Relaxed crystal structures

Cs2Rb2BeP2 (R-3m), relaxed in r2SCAN+rVV10:
{"group": "R-3m", "cell": {"a": 5.982, "c": 25.388}, "sites": [["Cs", "6c", 0, 0, 0.3714], ["Rb", "6c", 0, 0, 0.2096], ["Be", "3a", 0, 0, 0], ["P", "6c", 0, 0, 0.0782]]}

Mg4P2Te (R-3m), relaxed in r2SCAN+rVV10:
{"group": "R-3m", "cell": {"a": 4.146, "c": 29.873}, "sites": [["Mg", "6c", 0, 0, 0.3913], ["Mg", "6c", 0, 0, 0.1352], ["Te", "3a", 0, 0, 0], ["P", "6c", 0, 0, 0.2245]]}

Ca2Cd2P2Te (R-3m), relaxed in r2SCAN+rVV10:
{"group": "R-3m", "cell": {"a": 4.319, "c": 32.161}, "sites": [["Ca", "6c", 0, 0, 0.392], ["Cd", "6c", 0, 0, 0.1368], ["Te", "3a", 0, 0, 0], ["P", "6c", 0, 0, 0.2229]]}

Mg4P2Te (R-3m), relaxed in r2SCAN+rVV10:
{"group": "R-3m", "cell": {"a": 4.333, "c": 32.945}, "sites": [["Mg", "6c", 0, 0, 0.2853], ["Mg", "6c", 0, 0, 0.1335], ["Te", "3a", 0, 0, 0], ["P", "6c", 0, 0, 0.214]]}

Cs2K2BeP2 (R-3m), relaxed in r2SCAN+rVV10:
{"group": "R-3m", "cell": {"a": 5.652, "c": 27.261}, "sites": [["K", "6c", 0, 0, 0.3709], ["Cs", "6c", 0, 0, 0.2073], ["Be", "3a", 0, 0, 0], ["P", "6c", 0, 0, 0.0727]]}

Cs2K2BeP2 (R-3m), relaxed in r2SCAN+rVV10:
{"group": "R-3m", "cell": {"a": 5.923, "c": 24.639}, "sites": [["Cs", "6c", 0, 0, 0.3733], ["K", "6c", 0, 0, 0.209], ["Be", "3a", 0, 0, 0], ["P", "6c", 0, 0, 0.0806]]}
